Relaxed surfaces of BaMg2Bi2 (Pnma)

Miller indices refer to the conventional cell with roughly a = 11.5 Å, b = 4.8 Å, c = 12.3 Å. A slab's termination, or an adsorbate's site, needn't be the most stable one. Unless it was free, the lattice is the bulk crystal's, which may come from another functional.

A (001) slab (4 Ba, 8 Bi and 8 Mg atoms), relaxed in r2SCAN:
20
Lattice="4.76 0 0 0 11.5433 0 0 0 26.4885" pbc="T T F"
Bi 3.57 5.73 7.968
Ba 1.19 3.189 8.309
Mg 1.19 6.786 9.266
Mg 3.57 10.972 9.259
Bi 1.19 9.613 9.669
Bi 3.57 1.915 10.602
Mg 3.57 4.896 10.739
Mg 1.19 0.433 11.453
Bi 1.19 5.636 12.221
Ba 3.57 8.578 12.401
Ba 3.57 2.807 14.088
Bi 1.19 11.408 14.268
Mg 1.19 6.204 15.036
Mg 3.57 10.668 15.749
Bi 3.57 7.687 15.887
Bi 1.19 3.841 16.819
Mg 1.19 1.014 17.222
Mg 3.57 5.201 17.23
Ba 1.19 8.961 18.179
Bi 3.57 11.502 18.52

A (201) slab (8 Ba, 16 Bi and 16 Mg atoms), relaxed in r2SCAN with the first 13 atoms held:
40
Lattice="4.76 0 0 0 27.1004 0 0 0 26.2575" pbc="T T F"
Mg 3.57 23.311 11.538
Mg 1.19 25.973 11.521
Bi 1.19 5.02 12.256
Ba 3.57 2.232 12.453
Bi 3.57 9.271 12.626
Mg 1.19 10.994 12.668
Mg 3.57 6.4 13.12
Ba 3.57 14.361 13.122
Bi 3.57 25.759 13.136
Bi 3.57 21.102 13.436
Mg 3.57 18.156 13.491
Bi 1.19 17.091 14.845
Mg 1.19 20.036 14.79
Bi 3.57 5.355 8.203
Mg 3.57 2.564 8.4
Ba 3.57 25.639 8.637
Bi 1.19 1.12 9.358
Mg 1.19 4.224 9.492
Bi 1.19 23.408 9.777
Ba 1.19 7.625 10.084
Mg 1.19 15.856 10.279
Bi 1.19 12.938 10.409
Mg 3.57 11.404 10.576
Bi 3.57 17.316 10.598
Ba 1.19 19.978 10.907
Ba 1.19 23.827 15.077
Bi 1.19 12.327 15.247
Mg 1.19 4.75 15.353
Bi 1.19 1.825 15.457
Mg 3.57 0.251 15.567
Ba 1.19 8.65 15.551
Bi 3.57 6.26 16.082
Mg 3.57 12.847 16.772
Mg 1.19 14.973 17.036
Ba 3.57 18.214 17.433
Bi 1.19 20.925 17.603
Mg 1.19 26.882 17.553
Bi 3.57 25.286 17.693
Mg 3.57 22.41 17.91
Bi 3.57 14.929 18.619

A (100) slab (4 Ba, 8 Bi and 8 Mg atoms), relaxed in r2SCAN:
20
Lattice="4.76 0 0 0 12.2595 0 0 0 27.4486" pbc="T T F"
Ba 3.57 4.017 8.612
Bi 1.19 6.473 8.584
Mg 3.57 7.506 9.973
Mg 3.57 0.341 10.135
Bi 1.19 1.987 10.51
Mg 1.19 5.16 11.2
Bi 3.57 10.063 11.343
Mg 1.19 11.571 11.985
Bi 3.57 5.809 12.593
Ba 3.57 2.246 13.732
Ba 1.19 8.376 13.716
Bi 1.19 11.939 14.856
Mg 3.57 5.441 15.464
Bi 1.19 3.933 16.105
Mg 3.57 11.29 16.248
Bi 3.57 8.117 16.938
Mg 1.19 6.471 17.314
Mg 1.19 1.377 17.476
Ba 1.19 10.147 18.836
Bi 3.57 0.343 18.864

A (101) slab (8 Ba, 16 Bi and 16 Mg atoms), relaxed in r2SCAN with the first 18 atoms held:
40
Lattice="4.76 0 0 0 16.8387 0 0 0 31.642" pbc="T T F"
Bi 1.19 2.396 12.529
Mg 3.57 12.872 12.474
Ba 3.57 8.702 13.132
Mg 1.19 5.219 13.288
Mg 3.57 2.694 14.13
Ba 1.19 16.05 14.286
Bi 3.57 5.517 14.89
Mg 1.19 11.88 14.944
Bi 3.57 13.46 15.338
Bi 1.19 9.304 16.304
Bi 3.57 1.182 16.619
Mg 3.57 7.653 16.799
Ba 1.19 4.311 17.411
Mg 3.57 15.237 17.585
Mg 1.19 0.589 18.238
Ba 3.57 11.515 18.412
Mg 1.19 8.173 19.024
Bi 1.19 14.644 19.203
Bi 1.19 1.612 7.951
Bi 3.57 10.309 8.301
Mg 3.57 0.145 8.376
Ba 1.19 13.039 9.186
Mg 3.57 7.66 9.262
Mg 1.19 9.56 9.804
Ba 3.57 3.613 10.081
Mg 1.19 0.242 10.526
Bi 1.19 6.611 10.606
Bi 3.57 15.317 10.852
Bi 1.19 11.237 12.178
Bi 3.57 6.425 19.46
Bi 1.19 2.283 20.62
Mg 3.57 3.896 21.082
Bi 1.19 10.244 21.065
Ba 3.57 16.427 21.295
Mg 1.19 13.311 21.951
Ba 1.19 6.91 22.363
Mg 3.57 11.197 22.366
Mg 1.19 3.348 23.321
Bi 3.57 13.737 23.493
Bi 3.57 4.777 23.926

A (011) slab (12 Ba, 24 Bi and 24 Mg atoms), relaxed in r2SCAN:
60
Lattice="11.5433 0 0 0 13.1512 0 0 0 29.6805" pbc="T T F"
Ba 8.727 4.896 8.338
Ba 8.588 11.472 8.338
Bi 7.427 1.603 8.63
Bi 9.888 8.178 8.63
Mg 10.109 1.63 9.574
Mg 7.206 8.205 9.574
Mg 5.479 3.154 9.997
Bi 0.058 3.979 10.037
Mg 0.293 9.73 9.997
Bi 5.713 10.555 10.037
Bi 6.124 5.814 10.736
Bi 11.191 12.389 10.736
Mg 6.348 0.077 11.008
Mg 10.966 6.653 11.008
Bi 3.842 1.545 11.587
Mg 0.978 1.766 11.64
Bi 1.93 8.12 11.587
Mg 4.794 8.342 11.64
Ba 8.734 3.451 12.609
Ba 8.581 10.027 12.609
Ba 2.86 4.861 12.747
Ba 2.912 11.437 12.747
Bi 7.677 0.168 13.64
Mg 6.789 6.485 13.557
Bi 9.638 6.744 13.64
Mg 10.526 13.061 13.557
Mg 5.195 1.586 14.138
Mg 0.576 8.162 14.138
Bi 0.254 2.379 14.476
Bi 5.518 8.955 14.476
Bi 6.025 4.197 15.205
Bi 11.29 10.772 15.205
Mg 10.967 4.989 15.542
Mg 6.348 11.565 15.542
Bi 1.905 6.407 16.04
Bi 3.867 12.983 16.04
Mg 1.017 0.091 16.123
Mg 4.755 6.666 16.123
Ba 8.632 1.715 16.933
Ba 8.683 8.29 16.933
Ba 2.962 3.124 17.072
Ba 2.809 9.7 17.072
Mg 6.749 4.809 18.041
Mg 10.566 11.385 18.041
Bi 9.614 5.031 18.093
Bi 7.701 11.607 18.093
Mg 0.577 6.498 18.673
Mg 5.195 13.074 18.673
Bi 0.352 0.762 18.944
Bi 5.419 7.338 18.944
Bi 5.83 2.596 19.643
Bi 11.485 9.172 19.643
Mg 11.25 3.422 19.683
Mg 6.064 9.997 19.683
Mg 4.337 4.946 20.107
Mg 1.435 11.522 20.107
Bi 1.655 4.973 21.05
Bi 4.117 11.549 21.05
Ba 2.955 1.68 21.342
Ba 2.816 8.255 21.342

A (102) slab (8 Ba, 16 Bi and 16 Mg atoms), relaxed in r2SCAN with the first 15 atoms held:
40
Lattice="4.76 0 0 0 26.1397 0 0 0 27.2722" pbc="T T F"
Mg 1.19 9.114 11.893
Mg 3.57 6.83 11.979
Bi 3.57 22.899 12.552
Bi 1.19 0.801 12.674
Mg 3.57 19.982 12.74
Mg 3.57 13.142 13.314
Bi 1.19 11.519 13.449
Bi 1.19 6.789 13.702
Mg 3.57 25.536 13.673
Ba 3.57 3.571 13.958
Ba 1.19 16.734 14.008
Ba 3.57 9.406 15.278
Ba 1.19 22.568 15.327
Mg 1.19 0.604 15.613
Bi 3.57 19.35 15.584
Bi 1.19 1.037 7.879
Mg 3.57 2.559 8.023
Ba 1.19 6.695 9.062
Bi 3.57 9.175 10.011
Ba 1.19 12.269 10.118
Ba 3.57 25.672 10.14
Bi 3.57 4.42 10.249
Mg 1.19 2.67 10.394
Mg 1.19 16.366 10.37
Bi 3.57 14.795 10.748
Bi 1.19 19.033 11.321
Mg 1.19 21.807 11.359
Bi 3.57 14.615 15.71
Mg 1.19 12.982 16.019
Bi 3.57 25.168 16.452
Bi 1.19 3.317 16.728
Mg 1.19 6.29 16.694
Mg 1.19 18.95 17.248
Mg 3.57 16.98 17.41
Mg 3.57 4.309 17.873
Bi 3.57 7.148 18.044
Bi 1.19 11.353 18.467
Mg 3.57 9.823 18.905
Bi 1.19 16.808 19.07
Ba 3.57 13.963 19.151

A (210) slab (12 Ba, 24 Bi and 24 Mg atoms), relaxed in r2SCAN with the first 24 atoms held:
60
Lattice="12.2595 0 0 0 14.9625 0 0 0 27.3951" pbc="T T F"
Mg 5.556 4.447 11.572
Mg 0.574 11.929 11.572
Mg 11.686 0.005 12.151
Mg 6.703 7.487 12.151
Mg 1.208 7.156 12.424
Mg 4.922 14.637 12.424
Ba 2.279 2.943 12.813
Ba 3.85 10.424 12.813
Bi 4.015 6.557 12.917
Bi 2.115 14.038 12.917
Bi 5.803 2.245 13.388
Bi 0.327 9.727 13.388
Bi 11.933 5.236 14.007
Bi 6.457 12.717 14.007
Bi 10.145 0.924 14.478
Bi 8.244 8.405 14.478
Ba 8.409 4.538 14.582
Ba 9.98 12.02 14.582
Mg 7.338 0.326 14.971
Mg 11.052 7.807 14.971
Mg 5.556 7.476 15.244
Mg 0.574 14.957 15.244
Mg 11.686 3.034 15.823
Mg 6.703 10.515 15.823
Bi 4.14 3.816 8.913
Bi 1.989 11.297 8.913
Ba 4.015 7.295 9.332
Ba 2.115 14.776 9.332
Mg 1.403 4.138 9.355
Mg 4.727 11.619 9.355
Bi 0.229 6.73 9.607
Bi 5.9 14.212 9.607
Bi 11.862 2.185 10.192
Bi 6.528 9.667 10.192
Mg 5.11 1.768 10.357
Mg 1.02 9.249 10.357
Bi 8.159 5.341 10.82
Bi 10.23 12.823 10.82
Ba 8.637 1.284 11.066
Ba 9.752 8.765 11.066
Mg 10.911 4.748 11.235
Mg 7.478 12.229 11.235
Mg 4.782 2.733 16.16
Mg 1.348 10.214 16.16
Ba 2.507 6.197 16.329
Ba 3.623 13.678 16.329
Bi 2.029 2.14 16.576
Bi 4.1 9.621 16.576
Mg 11.24 5.713 17.038
Mg 7.149 13.194 17.038
Bi 5.732 5.296 17.203
Bi 0.398 12.777 17.203
Bi 6.359 0.751 17.788
Bi 12.03 8.232 17.788
Mg 7.533 3.343 18.04
Mg 10.856 10.825 18.04
Ba 10.145 0.186 18.063
Ba 8.245 7.667 18.063
Bi 10.27 3.665 18.482
Bi 8.119 11.146 18.482

A (012) slab (12 Ba, 24 Bi and 24 Mg atoms), relaxed in r2SCAN with the first 26 atoms held:
60
Lattice="11.5433 0 0 0 15.5218 0 0 0 28.0423" pbc="T T F"
Ba 8.605 10.291 11.66
Mg 6.76 6.578 11.79
Bi 9.614 6.773 11.941
Bi 3.843 15.05 12.342
Mg 0.988 15.245 12.493
Ba 2.833 11.532 12.623
Bi 5.988 3.901 12.724
Mg 0.559 7.985 12.882
Mg 10.984 4.617 13.28
Bi 5.555 8.701 13.438
Ba 8.71 1.07 13.539
Mg 10.555 12.879 13.669
Bi 7.701 13.074 13.821
Bi 1.929 5.829 14.222
Mg 4.783 6.024 14.373
Ba 2.938 2.311 14.503
Bi 11.327 10.202 14.604
Mg 5.212 14.286 14.762
Mg 6.331 10.919 15.16
Bi 0.217 15.002 15.318
Ba 8.605 7.372 15.419
Mg 6.76 3.659 15.549
Bi 9.614 3.853 15.701
Bi 3.843 12.131 16.101
Mg 0.988 12.326 16.253
Ba 2.833 8.612 16.383
Bi 9.855 9.648 7.683
Ba 8.503 12.866 8.242
Mg 7.152 9.091 8.471
Bi 5.918 6.548 9.031
Mg 0.328 10.821 9.331
Mg 10.854 7.848 9.601
Bi 5.696 11.43 9.573
Bi 7.541 0.468 9.677
Ba 8.481 3.963 10.004
Mg 10.334 0.368 10.233
Bi 1.915 8.726 10.412
Mg 4.821 8.841 10.534
Ba 2.953 5.337 10.839
Bi 11.209 13.183 10.799
Mg 5.47 1.498 11.28
Mg 6.281 13.717 11.294
Bi 0.25 2.475 11.415
Bi 6.022 0.907 16.628
Mg 0.509 5.187 16.748
Mg 11.242 1.884 16.762
Bi 5.437 5.72 17.243
Ba 8.725 13.566 17.204
Mg 10.593 10.063 17.508
Bi 7.687 10.178 17.63
Mg 4.562 3.014 17.809
Ba 2.71 14.941 18.038
Bi 1.769 2.914 18.366
Mg 5.083 11.055 18.441
Bi 11.467 7.474 18.47
Mg 6.1 8.083 18.711
Bi 0.146 12.355 19.011
Mg 1.38 9.812 19.572
Ba 2.731 6.038 19.8
Bi 4.084 9.256 20.36
